Relaxed surfaces of IrNi2PdO8 (Cmm2)

Miller indices refer to the conventional cell with roughly a = 6.3 Å, b = 6.3 Å, c = 6.0 Å. A slab's termination, or an adsorbate's site, needn't be the most stable one. Unless it was free, the lattice is the bulk crystal's, which may come from another functional.

A (010) slab (4 Ir, 8 Ni, 32 O and 4 Pd atoms, net moment 11.3 μB), relaxed in r2SCAN:
48
Lattice="6.0571 0 0 0 6.2075 0 0 0 26.2062" pbc="T T F"
O 1.551 0 7.187
O 4.557 0 7.187
O 2.979 1.885 8.18
O 2.979 4.323 8.18
Ir 0.022 0 8.344
O 0.052 1.889 8.336
O 0.052 4.318 8.336
Ni 3.032 0 8.356
Pd 4.508 3.104 8.415
Ni 1.556 3.104 8.501
O 4.487 0 9.525
O 1.561 0 9.568
O 1.54 3.104 10.39
O 4.55 3.104 10.379
Ni 1.514 0 11.486
Pd 4.482 0 11.504
O 0.024 1.217 11.492
O 2.952 1.226 11.502
O 0.024 4.991 11.492
O 2.952 4.981 11.502
Ir 0.029 3.104 11.574
Ni 3.007 3.104 11.587
O 4.513 3.104 12.741
O 1.492 3.104 12.838
O 1.492 0 13.369
O 4.513 0 13.465
Ir 0.029 0 14.632
Ni 3.007 0 14.619
O 0.024 1.887 14.715
O 2.952 1.878 14.704
Ni 1.514 3.104 14.72
Pd 4.482 3.104 14.702
O 0.024 4.32 14.715
O 2.952 4.33 14.704
O 1.54 0 15.817
O 4.55 0 15.827
O 1.561 3.104 16.638
O 4.487 3.104 16.681
Ni 1.556 0 17.705
Pd 4.508 0 17.792
O 0.052 1.215 17.87
Ir 0.022 3.104 17.862
Ni 3.032 3.104 17.85
O 0.052 4.993 17.87
O 2.979 1.219 18.026
O 2.979 4.989 18.026
O 1.551 3.104 19.019
O 4.557 3.104 19.019

A (130) slab (6 Ir, 12 Ni, 48 O and 6 Pd atoms, net moment 11.9 μB), relaxed in r2SCAN with the first 26 atoms held:
72
Lattice="6.0571 0 0 0 9.8267 0 0 0 26.2233" pbc="T T F"
O 0.035 2.168 11.127
O 2.97 2.165 11.128
O 1.524 7.496 11.345
O 4.537 7.512 11.391
Ni 1.526 1.004 11.52
Pd 4.505 1.004 11.52
O 4.537 4.323 11.648
O 1.524 4.339 11.695
O 0.035 9.666 11.912
O 2.97 9.67 11.911
Ir 0.028 7.89 12.512
Ni 3.017 7.89 12.512
O 0.035 6.113 13.111
O 2.97 6.109 13.112
O 1.524 1.614 13.329
O 4.537 1.63 13.375
Ni 1.526 4.949 13.504
Pd 4.505 4.949 13.504
O 4.537 8.268 13.632
O 1.524 8.283 13.679
O 0.035 3.784 13.897
O 2.97 3.788 13.895
Ir 0.028 2.008 14.496
Ni 3.017 2.008 14.496
O 0.035 0.231 15.095
O 2.97 0.228 15.096
O 3.665 6.382 6.705
O 2.886 3.73 7.123
O 4.639 6.196 7.418
O 1.509 9.326 7.394
O 4.567 9.338 7.401
O 2.911 1.398 7.473
Pd 4.429 2.768 7.63
Ni 1.637 2.686 7.787
O 0.055 1.732 7.923
Ir 0.02 9.74 8.503
Ni 3.01 9.697 8.495
O 2.954 7.902 8.935
O 0.061 7.973 9.131
O 1.513 3.571 9.347
O 4.593 3.682 9.352
Pd 4.52 6.827 9.481
O 1.569 0.354 9.647
O 4.475 0.361 9.606
Ni 1.56 6.876 9.609
O 2.944 5.648 9.716
O 0.082 5.69 9.85
Ir 0.034 3.935 10.545
Ni 3.025 3.96 10.526
O 1.549 5.528 15.373
O 4.479 5.508 15.424
Ni 1.493 8.835 15.434
Pd 4.531 8.862 15.471
O 4.488 2.312 15.709
O 1.589 2.306 15.777
O 0.014 7.726 15.857
O 2.98 7.743 15.939
Ir 0.006 5.969 16.517
Ni 3.011 5.989 16.509
Ni 2.949 1.009 16.82
O 0.041 4.237 17.244
O 1.506 9.656 17.264
O 4.494 9.719 17.343
O 2.92 4.397 17.477
Ni 1.526 3.17 17.566
O 1.521 6.44 17.589
O 4.535 6.397 17.606
Pd 4.484 3.187 17.711
O 0.054 1.987 18.196
Ir 0.013 0.1 18.348
O 2.911 2.112 18.259
O 0.025 9.12 19.822
